Relaxed surfaces of Ca2V3O8 (C2/m)

Miller indices refer to the conventional cell with roughly a = 11.2 Å, b = 6.2 Å, c = 4.9 Å, beta = 111.1°. A slab's termination, or an adsorbate's site, needn't be the most stable one. Unless it was free, the lattice is the bulk crystal's, which may come from another functional.

A (100) slab (4 Ca, 16 O and 6 V atoms, net moment 6 μB), relaxed in r2SCAN+rVV10:
26
Lattice="4.8512 0 0 0 6.1519 0 0 0 24.8253" pbc="T T F"
Ca 2.753 0 7.936
O 4.809 0 8.644
O 1.95 1.758 8.786
O 4.39 3.076 8.807
O 1.95 4.394 8.786
V 0.472 1.452 9.825
V 2.912 3.076 9.777
V 0.472 4.7 9.825
O 1.094 0 10.865
O 3.829 1.698 10.879
O 1.331 3.076 10.852
O 3.829 4.454 10.879
Ca 2.974 0 12.174
Ca 4.731 3.076 12.651
O 3.877 1.378 13.947
O 3.877 4.774 13.947
O 1.523 0 13.973
O 1.76 3.076 13.96
V 4.793 0 15.048
V 2.382 1.624 15.001
V 2.382 4.528 15.001
O 3.315 0 16.018
O 0.904 1.318 16.039
O 0.904 4.834 16.039
O 2.897 3.076 16.182
Ca 0.101 3.076 16.89

A (100) slab (6 Ca, 24 O and 9 V atoms, net moment 9 μB), relaxed in r2SCAN+rVV10 with the first 15 atoms held:
39
Lattice="4.8512 0 0 0 6.1519 0 0 0 29.9907" pbc="T T F"
Ca 2.977 0 12.15
Ca 4.729 3.076 12.675
O 3.894 1.347 13.922
O 1.811 3.076 13.916
O 3.894 4.805 13.922
O 1.517 0 13.967
V 0 0 14.995
V 2.426 1.665 14.995
V 2.426 4.487 14.995
O 3.334 0 16.024
O 0.957 1.347 16.069
O 3.041 3.076 16.075
O 0.957 4.805 16.069
Ca 0.123 3.076 17.315
Ca 1.875 0 17.841
Ca 2.749 0 7.936
O 4.804 0 8.644
O 1.946 1.757 8.787
O 4.385 3.076 8.806
O 1.946 4.395 8.787
V 0.467 1.453 9.825
V 2.907 3.076 9.778
V 0.467 4.699 9.825
O 1.086 0 10.866
O 3.825 1.702 10.879
O 1.325 3.076 10.852
O 3.825 4.45 10.879
O 3.765 0 19.124
O 1.026 1.702 19.112
O 3.526 3.076 19.138
O 1.026 4.45 19.112
V 4.384 1.453 20.165
V 1.945 3.076 20.213
V 4.384 4.699 20.165
O 2.905 1.757 21.204
O 0.466 3.076 21.184
O 2.905 4.395 21.204
O 0.047 0 21.346
Ca 2.102 0 22.054
